Relaxed point defects in Cd2OSe (I-42d)

Each is one defect in a periodic cell, named by the atoms that it adds and removes. Nearby atoms may have rearranged, and its site needn't be the most stable one. Unless it was free, the lattice is the bulk crystal's, which may come from another functional.

One interstitial H atom (Cd24HO12Se12, charge +1), loosely relaxed in r2SCAN:
49
Lattice="2.804 -8.4121 -5.4826 2.804 8.4121 -5.4826 8.4121 -2.804 5.4826" pbc="T T T"
O 5.556 -2.827 -8.162
Cd 7.034 -1.822 -6.877
Cd 4.18 1.878 -6.855
Cd 4.177 -3.932 -6.82
Se 5.732 0.108 -5.637
Se 5.615 -5.68 -5.483
O 8.385 -2.817 -5.456
Se 11.207 -0.021 -5.464
Se 5.571 5.646 -5.384
O 13.845 -2.736 -5.22
Cd 4.047 -1.375 -4.373
Cd 7.369 -4.237 -4.104
Cd 9.387 -1.393 -4.112
Cd 7.401 1.44 -4.099
Cd 3.732 4.203 -4.073
Cd 3.91 -6.941 -3.928
Cd 12.763 -4.252 -3.871
O 2.997 0.021 -2.937
Se 5.573 -2.795 -2.763
Se 11.136 2.782 -2.756
Se 5.607 2.865 -2.773
Se 5.662 -8.447 -2.724
O 8.399 -5.631 -2.738
O 2.798 -5.515 -2.703
O 8.391 0.027 -2.739
O 8.389 5.634 -2.727
Se 11.1 -2.72 -2.607
Cd 1.923 -1.494 -1.938
Cd 9.783 -10.153 -1.389
Cd 6.996 -1.031 -1.404
Cd 4.253 1.057 -1.422
Cd 6.983 4.616 -1.365
Cd 7.003 -6.633 -1.349
Cd 9.755 -4.618 -1.334
Cd 4.196 -4.528 -1.297
Cd 9.752 1.017 -1.327
H 0.501 -0.499 -0.139
O 5.617 -5.58 0.005
O 11.218 -5.613 -0.015
Se 8.358 -2.813 -0.009
O 5.626 0.025 -0.039
O 11.18 0.03 0.008
Se 8.39 2.835 0
Cd 10.177 -7.015 1.333
Cd 10.175 -1.445 1.305
Cd 6.588 -4.157 1.376
Cd 4.645 -1.347 1.352
Cd 6.634 1.404 1.37
Se 8.414 -0.049 2.71

One interstitial H atom (Cd24HO12Se12, charge -1), loosely relaxed in r2SCAN:
49
Lattice="2.804 -8.4121 -5.4826 2.804 8.4121 -5.4826 8.4121 -2.804 5.4826" pbc="T T T"
O 5.611 -2.81 -8.247
Se 8.416 -0.007 -8.184
Cd 4.153 -3.789 -6.904
Cd 7.012 -1.808 -6.858
Cd 4.228 1.804 -6.878
O 8.431 -2.787 -5.467
O 13.961 -2.798 -5.485
Se 5.642 0.008 -5.524
Se 5.589 -5.403 -5.449
O 8.447 2.772 -5.45
Se 5.61 5.337 -5.429
Cd 3.899 -7.027 -4.21
Cd 3.842 -1.401 -4.185
Cd 12.998 -4.202 -4.123
Cd 9.448 -1.377 -4.106
Cd 7.342 1.43 -4.09
Cd 7.376 -4.13 -4.045
Cd 3.805 4.072 -4.025
O 2.781 -0.009 -2.929
O 2.843 -5.649 -2.788
O 8.39 -5.599 -2.733
Se 11.207 -2.804 -2.723
Se 5.562 -2.741 -2.694
O 8.429 0.037 -2.746
O 8.361 5.604 -2.747
Se 5.552 2.676 -2.592
Cd 7.028 -6.666 -1.351
Cd 4.262 -4.668 -1.404
Cd 9.772 -4.56 -1.361
Cd 6.981 -0.929 -1.384
Cd 9.837 1.083 -1.391
Cd 6.983 4.557 -1.375
Cd 1.544 -1.015 -1.286
Cd 4.019 0.952 -1.27
H 2.786 -0.044 -0.241
Se 8.319 -2.807 -0.06
Se 8.451 -8.405 0.027
O 11.173 -5.601 -0.031
O 11.196 -0.014 -0.042
Se 8.402 2.795 0.025
O 5.627 -0.011 0.052
Cd 4.499 -1.442 1.29
Cd 10.136 -1.448 1.268
Cd 10.23 -6.994 1.399
Cd 6.63 -4.209 1.404
Cd 6.61 1.39 1.4
Se 8.42 -0.023 2.723
Se 8.478 -5.529 2.782
Cd 6.986 -1.797 4.089

One interstitial Na atom (Cd48NaO24Se24, charge +1), relaxed in r2SCAN:
97
Lattice="-8.4121 -8.4121 -5.4826 8.4121 -8.4121 -5.4826 5.6081 -5.6081 10.9652" pbc="T T T"
Cd 1.057 -15.391 -9.594
O 0.023 -14.021 -8.203
Cd -1.362 -15.062 -6.838
Cd 1.401 -12.961 -6.831
Se -5.493 -11.131 -5.616
Se 5.55 -11.136 -5.616
O -2.782 -14.017 -5.501
O 2.817 -14.007 -5.485
Se 0.003 -11.187 -5.463
Cd 3.794 -18.201 -4.147
Cd 1.783 -15.419 -4.131
Cd -1.784 -12.604 -4.124
Cd 3.84 -12.606 -4.117
Na 7.107 -12.613 -4.123
Cd -3.793 -9.775 -4.108
Cd 1.781 -9.795 -4.091
Cd 7.353 -9.692 -4.129
Cd -1.762 -7.006 -4.147
Cd 3.803 -7.013 -4.096
O 8.371 -11.305 -2.856
Se 0.001 -14.017 -2.776
O -2.786 -11.192 -2.751
Se -5.621 -8.432 -2.753
O -2.816 -5.612 -2.781
O 2.768 -16.838 -2.749
O 2.819 -11.21 -2.745
Se 0.014 -8.356 -2.728
Se 5.585 -8.402 -2.707
O 2.788 -5.605 -2.716
Se 5.548 -14.089 -2.632
Cd -1.36 -4.552 -1.552
Cd 1.368 -17.878 -1.382
Cd 1.397 -12.248 -1.4
Cd -1.373 -10.166 -1.392
Cd 9.752 -10.222 -1.447
Cd -4.229 -6.615 -1.407
Cd 4.278 -4.601 -1.439
Cd 4.103 -15.882 -1.291
Cd -4.155 -12.191 -1.344
Cd 4.186 -10.188 -1.341
Cd 1.36 -6.567 -1.319
Cd 7.047 -12.258 -1.217
O -5.634 -11.184 -0.056
O 5.602 -22.372 -0.015
O 0.003 -16.815 -0.012
O 5.598 -16.844 -0.003
Se 8.45 -14.06 0.023
Se -2.784 -14.002 0.006
Se 2.785 -14.001 0.009
O 0.01 -11.205 -0.024
O 5.599 -11.2 0.022
Se 8.429 -8.45 -0.004
Se -2.828 -8.403 -0.047
Se 2.791 -8.372 -0.005
O -0.037 -5.496 0.087
Cd 10.216 -12.582 1.337
Cd 4.628 -7.025 1.339
Cd 1.427 -4.182 1.349
Cd 4.598 -18.26 1.376
Cd 1.004 -15.404 1.366
Cd 6.605 -15.434 1.365
Cd -1.016 -12.587 1.362
Cd 4.567 -12.619 1.383
Cd 1.057 -9.837 1.354
Cd 6.645 -9.814 1.401
Cd -1.046 -7.114 1.356
Se 2.825 -16.808 2.687
Se 8.401 -16.827 2.714
O 0.001 -13.991 2.732
O 5.605 -14.021 2.732
O 11.212 -13.99 2.72
Se 8.408 -11.255 2.732
Se -2.83 -11.189 2.697
O 0.001 -8.45 2.73
O 5.628 -8.402 2.745
Se 2.826 -11.191 2.753
Se 2.913 -5.66 2.826
Cd 9.715 -14.942 4.018
Cd 4.203 -15.059 4.097
Cd -1.427 -14.975 4.096
Cd 1.42 -12.985 4.089
Cd 6.961 -12.977 4.126
Cd 12.6 -12.946 4.09
Cd -1.425 -9.454 4.103
Cd 4.223 -9.406 4.117
Cd 1.385 -7.422 4.089
Cd 7.022 -7.359 4.109
O 2.82 -14.004 5.459
O 8.382 -13.998 5.485
Se 0.005 -11.214 5.452
Se 5.615 -11.176 5.495
Se 11.197 -11.217 5.501
O 2.803 -8.396 5.475
Cd 1.766 -9.806 6.819
Cd 7.424 -9.808 6.85
Cd 3.814 -6.977 6.828
Se 5.646 -8.354 8.173

One interstitial B atom (BCd24O12Se12, charge +3), loosely relaxed in r2SCAN:
49
Lattice="2.804 -8.4121 -5.4826 2.804 8.4121 -5.4826 8.4121 -2.804 5.4826" pbc="T T T"
Se 8.318 -0.065 -8.338
Cd 4.794 1.434 -7.204
Cd 4.109 -3.827 -6.804
Cd 7.361 -1.366 -6.329
Se 5.773 -5.486 -5.705
Se 11.091 -0.081 -5.438
O 8.56 -2.833 -5.329
Se 5.543 0.058 -5.222
Cd 4.039 -6.9 -4.403
Cd 12.829 -3.876 -4.194
Cd 7.352 -4.193 -4.065
Cd 3.641 -1.471 -4.062
Cd 7.536 1.459 -4.134
Cd 9.591 -1.524 -3.853
Cd 4.294 4.072 -3.922
O 2.286 5.222 -3.366
O 3.003 -5.591 -2.926
Se 5.596 -2.718 -2.817
O 8.404 -0.043 -2.763
O 8.34 -5.637 -2.746
O 2.713 -0.007 -2.728
O 8.416 5.532 -2.747
Se 5.849 2.668 -2.511
Se 11.258 -2.898 -2.429
Cd 9.868 1.061 -1.662
Cd 4.316 -4.536 -1.469
Cd 9.712 -10.207 -1.351
Cd 6.945 -6.738 -1.44
Cd 6.956 -0.969 -1.395
Cd 4.177 0.902 -1.409
Cd 9.632 -4.714 -1.264
Cd 1.358 -1.103 -1.338
Cd 7.015 4.679 -1.347
O 5.644 -5.6 -0.075
Se 2.823 -2.891 -0.068
Se 8.396 -2.73 -0.07
O 11.142 -5.638 0.005
O 5.536 -0.053 0.01
Se 8.498 2.608 0.09
O 10.678 0.618 0.51
B 10.131 1.714 1.097
Cd 10.146 -7.129 1.3
Cd 6.658 -4.183 1.286
Cd 4.579 -1.514 1.346
Cd 6.472 1.337 1.389
Cd 9.925 -1.436 1.572
Se 8.462 -5.588 2.633
Se 8.216 0.041 2.874
O 8.431 -2.744 5.429

One interstitial B atom (BCd24O12Se12, charge +1), loosely relaxed in r2SCAN:
49
Lattice="2.804 -8.4121 -5.4826 2.804 8.4121 -5.4826 8.4121 -2.804 5.4826" pbc="T T T"
O 5.545 -2.693 -8.297
Cd 4.195 1.911 -7.032
Cd 4.215 -3.691 -6.911
Cd 6.941 -1.641 -6.91
O 8.338 -2.713 -5.58
Se 5.536 -5.477 -5.538
Se 5.386 0.003 -5.538
O 8.376 2.795 -5.492
O 2.951 2.864 -5.465
Cd 9.432 -1.244 -4.322
Cd 3.795 -6.968 -4.209
Cd 7.382 -4.092 -4.154
Cd 12.9 -4.105 -4.179
Cd 7.237 1.369 -4.215
Cd 9.411 -6.823 -4.06
Cd 3.888 4.395 -4.149
Cd 3.948 -1.644 -4.003
Cd 2.731 1.333 -4.047
O 8.355 0.032 -2.929
Se 5.564 -8.308 -2.781
O 2.841 -5.517 -2.84
Se 11.111 -2.657 -2.826
Se 5.484 2.757 -2.754
O 8.366 5.547 -2.767
O 8.405 -5.443 -2.695
O 2.977 -0.166 -2.592
Se 11.101 2.516 -2.558
Se 5.8 -2.763 -2.531
Cd 1.312 -1.116 -1.482
Cd 6.991 -6.552 -1.409
Cd 4.199 -4.566 -1.387
Cd 9.821 -4.391 -1.362
Cd 6.877 4.584 -1.423
Cd 7.071 -0.833 -1.301
Cd 4.187 1.016 -1.163
Cd 9.555 0.724 -1.131
Se 8.521 -8.38 -0.239
O 11.191 -5.591 -0.049
Se 2.863 -2.741 -0.047
Se 8.352 2.888 -0.046
O 5.607 0.081 0.169
B 8.506 -1.049 0.557
Se 8.728 -3.005 0.688
Cd 10.09 -6.963 1.318
Cd 4.562 -1.387 1.425
Cd 6.507 -4.488 1.602
Se 8.47 -0.21 2.376
Cd 7.032 -1.863 3.995
O 8.419 -2.794 5.402

One interstitial B atom (BCd24O12Se12, charge +2, atomic moments summing to 0.6 μB), relaxed in r2SCAN:
49
Lattice="2.804 -8.4121 -5.4826 2.804 8.4121 -5.4826 8.4121 -2.804 5.4826" pbc="T T T"
O 5.591 -2.694 -8.285
Cd 4.242 1.87 -7.003
Cd 6.994 -1.629 -6.903
Cd 4.349 -3.662 -6.818
Se 5.575 -5.546 -5.526
O 8.342 -2.723 -5.54
Se 5.422 -0.013 -5.507
O 8.348 2.751 -5.475
O 2.932 2.901 -5.52
Cd 9.425 -1.295 -4.25
Cd 3.783 -6.969 -4.2
Cd 12.924 -4.126 -4.153
Cd 7.265 1.325 -4.16
Cd 3.906 4.395 -4.155
Cd 9.359 -6.847 -4.102
Cd 7.368 -4.112 -4.138
Cd 2.696 1.36 -4.126
Cd 3.94 -1.635 -3.98
Se 5.569 -8.305 -2.792
O 2.834 -5.527 -2.833
Se 11.145 -2.676 -2.796
O 8.399 0.013 -2.803
Se 5.499 2.758 -2.77
O 8.403 -5.48 -2.694
O 2.912 -0.121 -2.669
Se 11.154 2.712 -2.698
O 8.308 5.564 -2.749
Se 5.763 -2.799 -2.54
Cd 9.942 -4.536 -1.462
Cd 6.978 -6.568 -1.395
Cd 4.195 -4.604 -1.377
Cd 1.324 -1.04 -1.431
Cd 6.866 4.559 -1.386
Cd 7.065 -0.879 -1.311
Cd 9.723 0.947 -1.287
Cd 4.212 0.992 -1.234
Se 8.463 -8.379 -0.164
Se 2.851 -2.742 -0.097
O 11.223 -5.607 -0.04
Se 8.366 2.849 -0.024
O 5.633 0.03 0.116
Se 8.482 -2.888 0.35
B 8.503 -1.032 0.779
Cd 10.117 -6.986 1.316
Cd 4.524 -1.394 1.399
Cd 6.423 -4.418 1.553
Se 8.432 -0.192 2.506
Cd 6.921 -1.884 4.076
O 8.382 -2.78 5.42

One interstitial Be atom (BeCd24O12Se12, charge +2), loosely relaxed in r2SCAN:
49
Lattice="2.804 -8.4121 -5.4826 2.804 8.4121 -5.4826 8.4121 -2.804 5.4826" pbc="T T T"
Se 8.346 -0.044 -8.324
Cd 4.578 1.506 -7.143
Cd 4.235 -3.758 -6.729
Cd 7.269 -1.414 -6.441
Se 5.728 -5.547 -5.57
Se 11.175 -0.051 -5.512
O 8.514 -2.797 -5.39
Se 5.531 0.058 -5.269
Cd 3.933 -6.94 -4.311
Cd 12.928 -4.102 -4.221
Cd 7.405 -4.184 -4.078
Cd 7.494 1.468 -4.082
Cd 4.158 4.164 -4.06
Cd 3.714 -1.48 -4.013
Cd 9.572 -1.436 -3.974
O 2.321 5.21 -3.215
O 2.921 -5.591 -2.859
Se 5.64 -2.747 -2.784
O 8.434 -0.016 -2.757
O 8.42 5.571 -2.761
O 8.375 -5.61 -2.724
O 2.753 -0.019 -2.703
Se 11.237 -2.898 -2.618
Se 5.722 2.762 -2.64
Cd 4.298 -4.562 -1.452
Cd 9.873 1.011 -1.49
Cd 6.967 -6.696 -1.43
Cd 1.363 -1.09 -1.357
Cd 6.997 -0.967 -1.385
Cd 4.201 0.973 -1.401
Cd 7.02 4.64 -1.362
Cd 9.721 -4.663 -1.289
O 5.628 -5.62 -0.055
Se 2.863 -2.832 -0.087
O 11.181 -5.612 0.034
Se 8.387 -2.772 -0.039
O 5.569 -0.024 -0.003
Se 8.372 2.718 -0.019
O 10.729 0.401 0.477
Cd 10.145 -7.076 1.32
Cd 6.639 -4.209 1.316
Cd 4.601 -1.468 1.34
Be 9.947 1.427 1.348
Cd 6.505 1.401 1.361
Cd 10.052 -1.49 1.475
Se 8.42 -5.621 2.682
Se 8.335 0.117 2.8
Cd 6.983 -1.791 4.068
O 8.412 -2.766 5.427

One interstitial Cu atom (Cd24CuO12Se12, charge +1), relaxed in r2SCAN:
49
Lattice="2.804 -8.4121 -5.4826 2.804 8.4121 -5.4826 8.4121 -2.804 5.4826" pbc="T T T"
O 5.629 -2.81 -8.235
O 5.591 2.779 -8.216
Cd 6.989 -1.732 -6.86
Cd 4.13 1.805 -6.876
Cd 4.281 -3.807 -6.808
Se 5.615 -5.631 -5.454
O 2.843 -2.805 -5.483
O 8.393 -2.826 -5.54
Se 5.518 -0.001 -5.528
Se 5.662 5.552 -5.453
O 2.823 8.393 -5.475
Cd 9.466 -1.44 -4.211
Cd 7.358 1.353 -4.242
Cd 3.838 -7.04 -4.082
Cd 7.398 -4.199 -4.12
Cd 13.002 -4.217 -4.105
Cd 3.884 -1.475 -4.057
Cd 3.901 4.182 -4.072
O 8.417 -0.023 -2.869
Se 5.642 -8.431 -2.751
Se 11.2 -2.811 -2.78
Se 5.627 2.71 -2.756
O 8.42 5.565 -2.766
O 8.45 -5.582 -2.75
Se 5.664 -2.814 -2.696
O 2.854 -0.077 -2.674
Cd 9.892 1.075 -1.724
Cd 6.907 4.605 -1.496
Cd 7.04 -6.624 -1.414
Cd 4.216 -4.609 -1.404
Cd 9.847 -4.587 -1.353
Cd 7.062 -0.962 -1.405
Cd 1.448 -1.078 -1.287
Cd 4.211 1.012 -1.321
Se 8.452 -8.426 -0.066
Se 8.441 2.807 -0.095
O 5.626 -5.634 -0.04
Se 8.413 -2.786 -0.04
O 5.657 -0.004 0.003
O 11.112 0.047 0.028
Cu 9.46 0.879 0.9
Cd 10.253 -7.073 1.304
Cd 6.628 -4.217 1.309
Cd 10.217 -1.621 1.416
Cd 4.624 -1.405 1.353
Cd 6.606 1.426 1.367
Se 8.519 -5.543 2.631
Se 8.402 0.008 2.822
Cd 6.972 -1.904 4.147

One interstitial Cu atom (Cd24CuO12Se12, charge +3), relaxed in r2SCAN:
49
Lattice="2.804 -8.4121 -5.4826 2.804 8.4121 -5.4826 8.4121 -2.804 5.4826" pbc="T T T"
O 5.619 0.007 -10.924
O 5.6 -2.805 -8.203
Se 8.4 0.003 -8.224
O 5.542 2.806 -8.187
Cd 6.976 -1.729 -6.838
Cd 4.113 1.842 -6.816
Cd 4.284 -3.817 -6.745
O 2.821 -2.803 -5.463
O 8.386 -2.815 -5.533
Se 5.497 0.019 -5.515
Se 5.665 5.542 -5.451
Se 5.649 -5.638 -5.432
Cd 9.45 -1.397 -4.251
Cd 7.343 1.375 -4.226
Cd 3.804 -6.976 -4.07
Cd 7.411 -4.183 -4.095
Cd 13.023 -4.128 -4.004
Cd 3.865 -1.465 -4.048
Cd 3.902 4.219 -4.037
O 8.402 -0.022 -2.873
O 8.463 -5.596 -2.758
O 8.405 5.569 -2.771
Se 5.64 -2.819 -2.695
Se 11.15 -2.736 -2.748
O 2.841 -0.086 -2.652
Se 5.603 2.713 -2.739
Cd 9.89 1.033 -1.736
Cd 6.881 4.621 -1.506
Cd 7.041 -6.635 -1.407
Cd 4.214 -4.626 -1.402
Cd 9.852 -4.611 -1.358
Cd 7.053 -0.988 -1.409
Cd 4.212 0.988 -1.313
Cd 1.455 -1.057 -1.229
Se 8.509 -8.423 -0.075
Se 8.493 2.87 -0.062
O 5.621 -5.644 -0.048
Se 8.423 -2.805 -0.044
O 5.659 -0.021 0.004
O 11.007 0.081 0.117
Cu 9.429 0.998 0.912
Cd 6.587 -4.202 1.284
Cd 10.209 -7.008 1.372
Cd 10.198 -1.639 1.444
Cd 4.594 -1.386 1.375
Cd 6.579 1.412 1.359
Se 8.456 -5.495 2.682
Se 8.417 0.013 2.81
Cd 6.979 -1.952 4.137

One interstitial Cu atom (Cd24CuO12Se12, charge +2, atomic moments summing to 0.8 μB), loosely relaxed in r2SCAN:
49
Lattice="2.804 -8.4121 -5.4826 2.804 8.4121 -5.4826 8.4121 -2.804 5.4826" pbc="T T T"
O 5.617 -2.818 -8.22
O 5.557 2.785 -8.198
Cd 6.984 -1.722 -6.854
Cd 4.293 -3.808 -6.762
Cd 4.115 1.822 -6.84
O 8.398 -2.821 -5.552
O 2.829 -2.801 -5.475
Se 5.501 0.009 -5.526
Se 5.652 5.511 -5.464
Se 5.625 -5.644 -5.443
Cd 9.476 -1.424 -4.255
Cd 7.361 1.356 -4.261
Cd 3.828 -7.012 -4.067
Cd 7.406 -4.191 -4.125
Cd 3.889 -1.473 -4.056
Cd 13.041 -4.155 -4.041
Cd 3.938 4.182 -4.019
O 8.42 -0.034 -2.892
Se 5.637 -8.434 -2.759
O 8.472 -5.591 -2.773
Se 11.179 -2.776 -2.769
Se 5.661 -2.827 -2.712
O 2.848 -0.099 -2.658
Se 5.654 2.684 -2.729
Cd 9.903 1.025 -1.753
Cd 6.889 4.628 -1.53
Cd 7.047 -6.638 -1.433
Cd 4.225 -4.626 -1.42
Cd 9.851 -4.599 -1.36
Cd 7.044 -0.98 -1.442
Cd 1.458 -1.092 -1.256
Cd 4.202 0.999 -1.316
Se 8.509 -8.422 -0.094
O 5.64 -5.647 -0.065
Se 8.414 -2.784 -0.056
Se 8.488 2.841 -0.085
O 0.027 -0.007 0.015
O 5.662 -0.026 -0.01
O 11.036 0.058 0.115
Cu 9.466 0.987 0.891
Cd 10.242 -7.039 1.341
Cd 6.614 -4.212 1.27
Cd 4.599 -1.419 1.335
Cd 10.204 -1.67 1.425
Cd 6.572 1.394 1.357
Se 8.477 -5.531 2.654
O 5.623 -2.851 2.698
Se 8.436 0.01 2.785
Cd 6.989 -1.942 4.127

One interstitial Fe atom (Cd24FeO12Se12, charge +2, atomic moments summing to 3.8 μB), loosely relaxed in r2SCAN:
49
Lattice="2.804 -8.4121 -5.4826 2.804 8.4121 -5.4826 8.4121 -2.804 5.4826" pbc="T T T"
O 5.498 -2.933 -8.387
Se 8.341 -0.078 -8.266
Cd 4.423 1.571 -7.083
Cd 6.92 -1.817 -6.885
Cd 4.21 -3.767 -6.595
Se 5.73 -5.563 -5.531
O 8.387 -2.791 -5.55
Se 11.202 -0.026 -5.518
Se 5.566 -0.052 -5.438
Cd 3.952 -6.955 -4.228
Cd 9.42 -1.406 -4.176
Cd 7.46 1.344 -4.199
Cd 7.437 -4.15 -4.094
Cd 12.945 -4.007 -4.14
Cd 4.343 4.076 -4.113
Cd 3.758 -1.408 -4.02
O 2.868 -5.607 -2.825
Se 5.64 -2.754 -2.79
O 8.429 -0.036 -2.771
Se 11.186 2.798 -2.759
O 8.362 -5.574 -2.705
Se 11.112 -2.808 -2.691
O 2.742 -0.017 -2.671
Se 5.805 2.658 -2.618
Cd 4.307 -4.596 -1.482
Cd 9.845 0.982 -1.487
Cd 6.969 -6.708 -1.432
Cd 6.999 -0.98 -1.385
Cd 4.189 0.954 -1.367
Cd 7.017 4.656 -1.387
Cd 9.712 -4.602 -1.28
Cd 1.343 -1.095 -1.335
O 5.616 -5.638 -0.058
Se 2.925 -2.809 -0.111
O 11.226 -11.149 -0.038
Se 8.361 -2.754 0.024
O 5.597 -0.009 0.007
Se 8.393 2.78 0.02
O 11.143 -5.565 0.078
O 10.977 0.268 0.373
Cd 6.603 -4.239 1.324
Cd 10.127 -7.042 1.375
Cd 4.611 -1.419 1.373
Cd 6.48 1.441 1.371
Cd 10.072 -1.496 1.491
Fe 10.017 1.495 1.473
O 5.632 -2.829 2.727
Se 8.338 0.152 2.821
Cd 6.981 -1.788 4.091

One interstitial Fe atom (Cd24FeO12Se12, atomic moments summing to 3.7 μB), loosely relaxed in r2SCAN:
49
Lattice="2.804 -8.4121 -5.4826 2.804 8.4121 -5.4826 8.4121 -2.804 5.4826" pbc="T T T"
O 5.631 -2.837 -8.268
Cd 7.103 -1.806 -6.988
Cd 4.232 1.742 -6.983
Cd 4.297 -3.731 -6.77
O 8.487 -2.836 -5.595
Se 5.635 -0.056 -5.612
O 2.878 2.796 -5.583
Se 5.66 -5.666 -5.521
O 2.8 8.333 -5.461
O 8.268 2.905 -5.419
Cd 9.566 -1.328 -4.403
Cd 3.833 -7.029 -4.154
Cd 12.958 -4.328 -4.167
Cd 7.449 -4.209 -4.235
Cd 3.889 -1.406 -4.15
Cd 7.31 1.372 -4.161
Cd 2.144 1.376 -4.109
Cd 3.858 4.181 -4.15
Cd 9.352 -6.88 -2.983
O 8.495 -0.042 -2.952
Se 5.525 -2.987 -2.881
Se 11.19 -2.773 -2.899
Se 5.693 -8.367 -2.802
O 2.8 -5.587 -2.834
O 2.912 -0.067 -2.69
Se 5.57 2.712 -2.745
Se 11.191 2.815 -2.719
O 8.419 5.55 -2.679
O 8.241 -5.203 -2.407
Cd 7.059 -1.257 -1.842
Cd 9.816 0.93 -1.459
Cd 1.44 -1.034 -1.366
Cd 7.046 4.407 -1.39
Cd 6.768 -6.486 -1.33
Cd 4.044 -4.551 -1.344
Cd 4.313 0.918 -1.266
Cd 9.807 -4.203 -1.174
Se 8.526 -8.263 -0.261
O 11.18 -5.529 -0.055
O 5.864 -0.216 -0.118
Se 2.833 -2.742 0.077
Se 8.333 -2.507 0.187
Se 8.243 2.486 0.155
Fe 7.571 0.149 0.587
Cd 10.188 -6.946 1.335
Cd 6.631 -4.219 1.38
Cd 4.7 -1.418 1.396
Se 8.665 -0.12 2.834
Cd 7.053 -1.886 4.126

One interstitial Fe atom (Cd24FeO12Se12, charge +1, atomic moments summing to 3.2 μB), loosely relaxed in r2SCAN:
49
Lattice="2.804 -8.4121 -5.4826 2.804 8.4121 -5.4826 8.4121 -2.804 5.4826" pbc="T T T"
O 5.509 -2.969 -8.38
Se 8.347 -0.077 -8.237
O 5.549 2.804 -8.206
Cd 6.916 -1.826 -6.873
Cd 4.12 1.849 -6.835
Cd 4.209 -3.825 -6.628
O 8.389 -2.815 -5.553
O 2.811 -8.347 -5.498
Se 5.513 0.003 -5.538
O 8.388 2.773 -5.528
Se 5.643 -5.627 -5.437
O 2.708 2.995 -5.276
Cd 9.442 -1.431 -4.183
Cd 7.391 1.312 -4.232
Cd 3.824 -6.983 -4.075
Cd 7.415 -4.161 -4.106
Cd 12.974 -3.999 -4.077
Cd 3.806 -1.406 -4.078
Cd 4.468 4.071 -4.072
Se 5.624 -2.775 -2.786
O 8.398 -0.053 -2.814
O 8.359 -5.59 -2.723
Se 11.145 -2.774 -2.673
O 2.755 -0.038 -2.706
Se 5.841 2.634 -2.523
Cd 4.265 -4.616 -1.479
Cd 9.78 1.026 -1.55
Cd 6.966 -6.685 -1.411
Cd 6.98 -0.982 -1.401
Cd 9.743 -4.605 -1.331
Cd 1.338 -1.058 -1.341
Cd 4.125 0.96 -1.338
Cd 7.096 4.659 -1.338
Se 8.423 -8.424 -0.051
Se 2.934 -2.766 -0.114
O 11.156 -5.582 0.045
Se 8.353 -2.773 -0.018
O 5.581 -0.011 -0.004
Se 8.45 2.774 0.068
Cd 6.589 -4.231 1.312
Cd 10.146 -7.025 1.378
Cd 10.128 -1.539 1.397
Cd 4.615 -1.399 1.402
Cd 6.484 1.434 1.354
Fe 10.196 1.439 1.396
Se 8.387 -5.586 2.71
O 5.658 -2.81 2.732
Se 8.415 0.119 2.722
Cd 7.039 -1.751 4.071

One interstitial Fe atom (Cd24FeO12Se12, charge +3, atomic moments summing to 4.6 μB), loosely relaxed in r2SCAN:
49
Lattice="2.804 -8.4121 -5.4826 2.804 8.4121 -5.4826 8.4121 -2.804 5.4826" pbc="T T T"
O 5.386 -2.98 -8.425
Se 8.341 -0.099 -8.303
Cd 4.526 1.484 -7.185
Cd 6.919 -1.773 -6.87
Cd 4.274 -3.716 -6.478
O 8.375 -2.781 -5.556
Se 5.798 -5.551 -5.541
Se 5.554 -0.06 -5.415
Cd 4.003 -6.943 -4.28
Cd 9.441 -1.385 -4.214
Cd 7.488 1.343 -4.223
Cd 7.438 -4.107 -4.055
Cd 12.955 -3.949 -4.131
Cd 4.274 4.067 -4.061
Cd 3.741 -1.398 -3.986
O 2.91 -5.611 -2.873
Se 5.627 -2.743 -2.762
O 8.446 -0.038 -2.789
Se 11.191 2.787 -2.761
O 8.391 -5.569 -2.718
Se 11.096 -2.81 -2.699
O 2.745 -0.008 -2.631
Se 5.826 2.643 -2.633
Cd 6.969 -6.718 -1.476
Cd 4.298 -4.603 -1.476
Cd 9.9 0.933 -1.522
Cd 6.933 4.702 -1.465
Cd 7.018 -0.977 -1.405
Cd 4.229 0.947 -1.365
Cd 9.713 -4.597 -1.26
Cd 1.371 -1.141 -1.316
Se 8.425 -8.433 -0.079
O 5.637 -5.654 -0.089
Se 2.898 -2.867 -0.077
O 0.034 0.068 -0.057
Se 8.363 -2.739 0.036
O 5.638 -0.006 0.027
Se 8.437 2.791 -0.02
O 11.138 -5.546 0.102
O 10.843 0.344 0.485
Cd 6.612 -4.263 1.304
Cd 4.614 -1.443 1.333
Cd 10.126 -7.052 1.371
Cd 6.49 1.459 1.364
Cd 10.031 -1.522 1.548
Fe 9.807 1.528 1.512
O 5.629 -2.852 2.704
Se 8.359 0.212 2.915
Cd 6.942 -1.865 4.113

One interstitial Fe atom (Cd24FeO12Se12, charge +4), loosely relaxed in r2SCAN:
49
Lattice="2.804 -8.4121 -5.4826 2.804 8.4121 -5.4826 8.4121 -2.804 5.4826" pbc="T T T"
O 5.177 -3.158 -8.616
Se 8.347 -0.123 -8.331
Cd 4.581 1.481 -7.232
Cd 4.279 -3.713 -6.554
Cd 7.177 -1.246 -6.316
Se 5.792 -5.532 -5.581
Se 5.63 5.408 -5.508
O 8.48 -2.682 -5.379
Se 5.435 0.232 -5.182
Cd 4.018 -6.964 -4.329
Cd 12.971 -4.034 -4.257
Cd 9.691 -1.365 -4.05
Cd 7.53 1.491 -4.073
Cd 7.376 -4.052 -4.045
Cd 3.694 -1.437 -4.023
Cd 4.25 4.007 -3.886
O 2.957 -5.627 -2.918
Se 5.563 -2.709 -2.753
O 8.484 -0.033 -2.8
O 8.324 -5.552 -2.745
Se 11.239 -2.94 -2.676
O 2.702 -0.043 -2.651
Se 5.901 2.736 -2.407
Cd 9.948 0.954 -1.56
Cd 6.951 -6.726 -1.473
Cd 4.305 -4.624 -1.484
Cd 6.999 -0.931 -1.453
Cd 4.174 0.947 -1.43
Cd 6.909 4.927 -1.445
Cd 9.688 -4.648 -1.301
Cd 1.413 -1.24 -1.317
Se 8.516 -8.456 -0.167
O 5.645 -5.653 -0.083
Se 8.341 -2.74 -0.067
O 0.079 0.023 -0.108
O 11.142 -5.563 0.038
O 5.546 -0.056 -0.038
Se 8.427 2.594 0.012
O 10.772 0.275 0.511
Cd 10.181 -7.078 1.329
Cd 6.64 -4.239 1.27
Cd 4.582 -1.53 1.255
Cd 6.263 1.448 1.304
Fe 9.761 1.387 1.41
Cd 9.919 -1.62 1.557
Se 8.411 -5.643 2.654
O 5.652 -2.845 2.687
Se 8.303 0.296 2.782
Cd 7.032 -1.896 4.049
